Relaxed structures from a DFT study of [Al(NMe2)3]2 adsorbed on bare Cu(111)

They can include metastable forms and reference structures, such as a clean host or a free molecule. Learned potentials proposed many of the starting structures, and made any amorphous part.

A slab (Al2C12Cu108H36N6), relaxed in vdW-DF2 with the first 54 atoms held:
164
Lattice="13.7917 0 0 -6.8958 11.9439 0 0 0 31.629" pbc="T T F"
Cu 3.065 0 5.271
Cu 7.662 0 5.271
Cu 12.259 0 5.271
Cu 0.766 1.327 5.271
Cu 5.363 1.327 5.271
Cu 9.961 1.327 5.271
Cu -1.533 2.655 5.271
Cu 3.065 2.655 5.271
Cu 7.662 2.655 5.271
Cu 0.767 3.981 5.271
Cu 5.363 3.981 5.271
Cu 9.961 3.981 5.271
Cu -1.533 5.308 5.271
Cu 3.065 5.308 5.271
Cu 7.662 5.308 5.271
Cu -3.831 6.636 5.271
Cu 0.766 6.636 5.271
Cu 5.363 6.636 5.271
Cu -1.533 7.963 5.271
Cu 3.065 7.963 5.271
Cu 7.662 7.963 5.271
Cu -3.831 9.289 5.271
Cu 0.767 9.289 5.271
Cu 5.363 9.289 5.271
Cu -6.13 10.617 5.271
Cu -1.533 10.617 5.271
Cu 3.065 10.617 5.271
Cu 1.533 0 7.439
Cu 6.13 0 7.439
Cu 10.726 0 7.439
Cu -0.766 1.327 7.439
Cu 3.831 1.327 7.439
Cu 8.428 1.327 7.439
Cu 1.533 2.655 7.439
Cu 6.13 2.655 7.439
Cu 10.726 2.655 7.439
Cu -0.766 3.981 7.439
Cu 3.831 3.981 7.439
Cu 8.428 3.981 7.439
Cu -3.065 5.308 7.439
Cu 1.533 5.308 7.439
Cu 6.13 5.308 7.439
Cu -0.767 6.636 7.439
Cu 3.831 6.636 7.439
Cu 8.428 6.636 7.439
Cu -3.065 7.963 7.439
Cu 1.533 7.963 7.439
Cu 6.13 7.963 7.439
Cu -5.363 9.289 7.439
Cu -0.767 9.289 7.439
Cu 3.831 9.289 7.439
Cu -3.065 10.617 7.439
Cu 1.533 10.617 7.439
Cu 6.13 10.617 7.439
Cu 2.282 1.299 9.592
Cu 6.878 1.297 9.59
Cu 11.475 1.294 9.588
Cu -0.014 2.624 9.586
Cu 4.581 2.624 9.59
Cu 9.176 2.621 9.586
Cu 11.478 3.95 9.581
Cu 2.288 3.953 9.587
Cu 6.881 3.954 9.596
Cu -0.011 5.28 9.583
Cu 4.582 5.28 9.59
Cu 9.175 5.279 9.589
Cu -2.313 6.612 9.577
Cu 2.287 6.608 9.588
Cu 6.88 6.606 9.593
Cu -0.013 7.937 9.586
Cu 4.581 7.937 9.589
Cu 9.177 7.939 9.587
Cu -2.318 9.265 9.59
Cu 2.283 9.262 9.592
Cu 6.878 9.265 9.589
Cu -4.615 10.59 9.593
Cu -0.016 10.588 9.591
Cu 4.58 10.589 9.592
Cu -2.316 11.916 9.592
Cu 2.281 11.914 9.592
Cu 6.879 11.917 9.592
Cu 7.638 2.608 11.748
Cu 12.238 2.605 11.738
Cu 0.747 3.936 11.738
Cu 5.336 3.938 11.749
Cu 9.939 3.93 11.731
Cu -1.558 5.271 11.714
Cu 0.745 6.596 11.743
Cu 5.334 6.595 11.747
Cu 9.944 6.598 11.725
Cu -1.552 7.924 11.739
Cu 7.636 7.929 11.741
Cu 0.742 1.286 11.757
Cu 5.339 1.285 11.754
Cu 9.938 1.281 11.753
Cu 3.041 2.612 11.755
Cu 3.039 5.266 11.753
Cu 7.64 5.267 11.759
Cu 3.04 7.921 11.754
Cu 0.741 9.247 11.755
Cu 5.338 9.248 11.753
Cu -3.859 9.25 11.758
Cu -1.556 10.576 11.753
Cu 3.04 10.574 11.755
Cu 7.636 10.578 11.756
Cu -3.855 11.903 11.755
Cu 0.742 11.9 11.755
Cu 5.339 11.901 11.758
H 7.963 5.469 14.125
H -1.506 5.255 14.215
H 9.169 3.303 14.587
H -3.906 8.9 14.718
H -2.349 8.068 14.801
H -0.239 4.295 14.988
H -1.932 3.769 15.081
C -1.275 4.635 15.091
C 8.028 5.681 15.216
H 8.059 6.766 15.332
H -0.452 7.054 15.348
C -3.072 8.63 15.397
H 7.086 5.307 15.65
C 9.146 3.592 15.655
H -2.592 9.576 15.697
N 9.199 5.048 15.814
H 12.406 1.332 16.04
H 8.216 3.171 16.07
H 9.99 3.107 16.151
N -1.454 5.435 16.347
C -0.426 6.541 16.314
H -0.097 2.495 16.39
H 0.578 6.132 16.458
N -3.527 7.855 16.553
Al -3.317 6.045 16.68
H 8.398 8.898 16.688
C -0.846 1.85 16.851
H -0.627 7.278 17.09
C -4.538 8.597 17.317
H -0.303 1.077 17.419
N 12.034 2.616 17.719
H 10.496 1.133 17.811
H -4.122 9.519 17.753
Al -1.433 4.382 18.069
H 8.857 7.993 18.137
H 9.222 3.877 18.441
C 11.175 1.696 18.473
N -3.09 5.42 18.565
H 11.769 0.949 19.026
N 0.017 4.674 19.139
C 9.523 4.673 19.118
H 0.165 6.796 19.099
H -2.013 7.193 19.122
H 10.563 2.225 19.203
H 8.672 5.351 19.248
H 1.716 5.962 19.216
H 1.773 3.488 19.431
H 0.243 2.593 19.481
C 0.662 5.93 19.535
C -2.751 6.513 19.545
C 0.721 3.534 19.753
H -3.643 7.097 19.786
H 9.761 4.239 20.095
H -2.35 6.091 20.472
H 0.655 6.063 20.629
H 0.724 3.608 20.852

The free adsorbate (Al2C12H36N6), relaxed in rev-vdW-DF2:
56
Al2C12H36N6
Al -1.157 0.272 -0.803
C -2.162 -2.326 0.099
N -2.315 -1.113 -0.676
C -3.565 -1.11 -1.414
H -1.216 -2.321 0.664
H -2.169 -3.233 -0.544
H -2.989 -2.457 0.83
H -3.63 -1.965 -2.121
H -4.443 -1.188 -0.739
H -3.67 -0.184 -1.997
C -1.552 1.618 -3.307
N -1.67 1.651 -1.863
C -2.615 2.663 -1.44
H -2.536 1.481 -3.805
H -1.118 2.557 -3.713
H -0.908 0.789 -3.637
H -3.611 2.534 -1.918
H -2.272 3.689 -1.693
H -2.777 2.63 -0.351
C 0.765 -1.651 -1.854
N 0.684 -0.331 -1.194
C 1.497 0.63 -1.984
H 1.809 -2.01 -1.898
H 0.391 -1.586 -2.891
H 0.155 -2.389 -1.321
H 1.225 0.579 -3.05
H 2.573 0.409 -1.887
H 1.319 1.66 -1.649
Al 1.172 -0.176 0.728
C 3.131 2.06 0.661
N 2.707 0.735 1.062
C 3.769 0.078 1.81
H 2.358 2.586 0.087
H 3.377 2.696 1.538
H 4.044 2.028 0.03
H 4.03 0.639 2.731
H 4.701 -0.004 1.212
H 3.468 -0.937 2.105
C 0.9 -1.72 3.077
N 1.053 -1.75 1.633
C 1.471 -3.069 1.206
H 1.812 -2.087 3.595
H 0.059 -2.358 3.423
H 0.714 -0.699 3.444
H 2.389 -3.401 1.737
H 0.695 -3.838 1.411
H 1.689 -3.101 0.131
C -0.256 2.335 1.061
N -0.504 0.875 0.964
C -1.381 0.485 2.092
H -1.202 2.878 1.221
H 0.42 2.565 1.902
H 0.187 2.719 0.132
H -0.946 0.803 3.054
H -2.371 0.964 1.995
H -1.523 -0.601 2.114

The free adsorbate (Al2C12H36N6), relaxed in vdW-DF2:
56
Al2C12H36N6
Al -1.172 0.28 -0.808
C -2.237 -2.33 0.082
N -2.366 -1.09 -0.692
C -3.642 -1.058 -1.42
H -1.292 -2.357 0.629
H -2.277 -3.221 -0.567
H -3.053 -2.439 0.816
H -3.732 -1.903 -2.122
H -4.503 -1.119 -0.734
H -3.735 -0.134 -1.993
C -1.566 1.636 -3.336
N -1.662 1.679 -1.873
C -2.613 2.712 -1.447
H -2.55 1.487 -3.813
H -1.15 2.57 -3.747
H -0.922 0.817 -3.664
H -3.609 2.574 -1.903
H -2.272 3.722 -1.724
H -2.751 2.697 -0.363
C 0.747 -1.712 -1.83
N 0.685 -0.356 -1.19
C 1.506 0.579 -2.041
H 1.785 -2.051 -1.921
H 0.314 -1.676 -2.836
H 0.189 -2.438 -1.245
H 1.214 0.491 -3.091
H 2.571 0.344 -1.955
H 1.348 1.613 -1.739
Al 1.195 -0.188 0.752
C 3.155 2.068 0.598
N 2.735 0.744 1.067
C 3.796 0.15 1.9
H 2.395 2.536 -0.027
H 3.356 2.752 1.438
H 4.082 2.014 0.004
H 4.013 0.773 2.782
H 4.739 0.049 1.34
H 3.505 -0.84 2.249
C 0.844 -1.836 3.092
N 1.094 -1.781 1.645
C 1.663 -3.056 1.192
H 1.744 -2.146 3.649
H 0.048 -2.556 3.345
H 0.546 -0.862 3.484
H 2.549 -3.339 1.784
H 0.94 -3.884 1.286
H 1.975 -3.007 0.149
C -0.245 2.351 1.095
N -0.505 0.872 0.981
C -1.406 0.489 2.121
H -1.184 2.894 1.227
H 0.402 2.564 1.951
H 0.23 2.728 0.19
H -0.966 0.789 3.078
H -2.376 0.989 2.023
H -1.572 -0.585 2.134

A slab (Cu108), relaxed in rev-vdW-DF2 with the first 54 atoms held:
108
Lattice="13.2553 0 0 -6.6277 11.4794 0 0 0 30.399" pbc="T T F"
Cu 2.946 0 5.066
Cu 7.364 0 5.066
Cu 11.783 0 5.066
Cu 0.737 1.276 5.066
Cu 5.155 1.276 5.066
Cu 9.574 1.276 5.066
Cu -1.473 2.551 5.066
Cu 2.946 2.551 5.066
Cu 7.364 2.551 5.066
Cu 0.737 3.826 5.066
Cu 5.155 3.826 5.066
Cu 9.574 3.826 5.066
Cu -1.473 5.102 5.066
Cu 2.946 5.102 5.066
Cu 7.364 5.102 5.066
Cu -3.682 6.378 5.066
Cu 0.737 6.378 5.066
Cu 5.155 6.378 5.066
Cu -1.473 7.654 5.066
Cu 2.946 7.654 5.066
Cu 7.364 7.654 5.066
Cu -3.682 8.928 5.066
Cu 0.737 8.928 5.066
Cu 5.155 8.928 5.066
Cu -5.891 10.204 5.066
Cu -1.473 10.204 5.066
Cu 2.946 10.204 5.066
Cu 1.473 0 7.15
Cu 5.891 0 7.15
Cu 10.309 0 7.15
Cu -0.737 1.276 7.15
Cu 3.682 1.276 7.15
Cu 8.1 1.276 7.15
Cu 1.473 2.551 7.15
Cu 5.891 2.551 7.15
Cu 10.309 2.551 7.15
Cu -0.737 3.826 7.15
Cu 3.682 3.826 7.15
Cu 8.1 3.826 7.15
Cu -2.946 5.102 7.15
Cu 1.473 5.102 7.15
Cu 5.891 5.102 7.15
Cu -0.737 6.378 7.15
Cu 3.682 6.378 7.15
Cu 8.1 6.378 7.15
Cu -2.946 7.654 7.15
Cu 1.473 7.654 7.15
Cu 5.891 7.654 7.15
Cu -5.155 8.928 7.15
Cu -0.737 8.928 7.15
Cu 3.682 8.928 7.15
Cu -2.946 10.204 7.15
Cu 1.473 10.204 7.15
Cu 5.891 10.204 7.15
Cu 2.2 1.258 9.22
Cu 6.617 1.258 9.22
Cu 11.036 1.258 9.22
Cu -0.01 2.533 9.22
Cu 4.408 2.533 9.22
Cu 8.827 2.533 9.22
Cu 2.199 3.809 9.22
Cu 6.617 3.809 9.22
Cu 11.037 3.809 9.22
Cu -0.01 5.085 9.22
Cu 4.408 5.084 9.22
Cu 8.826 5.085 9.219
Cu -2.219 6.36 9.22
Cu 2.199 6.36 9.22
Cu 6.617 6.36 9.22
Cu -0.01 7.635 9.22
Cu 4.408 7.636 9.22
Cu 8.827 7.636 9.22
Cu -2.219 8.911 9.22
Cu 2.199 8.911 9.22
Cu 6.618 8.911 9.22
Cu -4.428 10.186 9.22
Cu -0.01 10.186 9.22
Cu 4.408 10.186 9.22
Cu -2.219 11.462 9.22
Cu 2.199 11.462 9.22
Cu 6.618 11.462 9.22
Cu 0.721 1.248 11.289
Cu 5.139 1.248 11.289
Cu 9.558 1.249 11.29
Cu 2.93 2.524 11.289
Cu 7.349 2.524 11.289
Cu 11.767 2.524 11.289
Cu 0.721 3.799 11.289
Cu 5.139 3.799 11.289
Cu 9.559 3.8 11.29
Cu -1.488 5.075 11.289
Cu 2.93 5.075 11.289
Cu 7.349 5.075 11.288
Cu 0.721 6.351 11.289
Cu 5.139 6.351 11.289
Cu 9.558 6.35 11.287
Cu -1.488 7.625 11.289
Cu 2.93 7.626 11.289
Cu 7.349 7.626 11.288
Cu -3.697 8.901 11.289
Cu 0.721 8.901 11.289
Cu 5.14 8.902 11.289
Cu -1.488 10.177 11.289
Cu 2.93 10.177 11.289
Cu 7.349 10.177 11.289
Cu -3.697 11.452 11.289
Cu 0.721 11.452 11.289
Cu 5.139 11.453 11.288
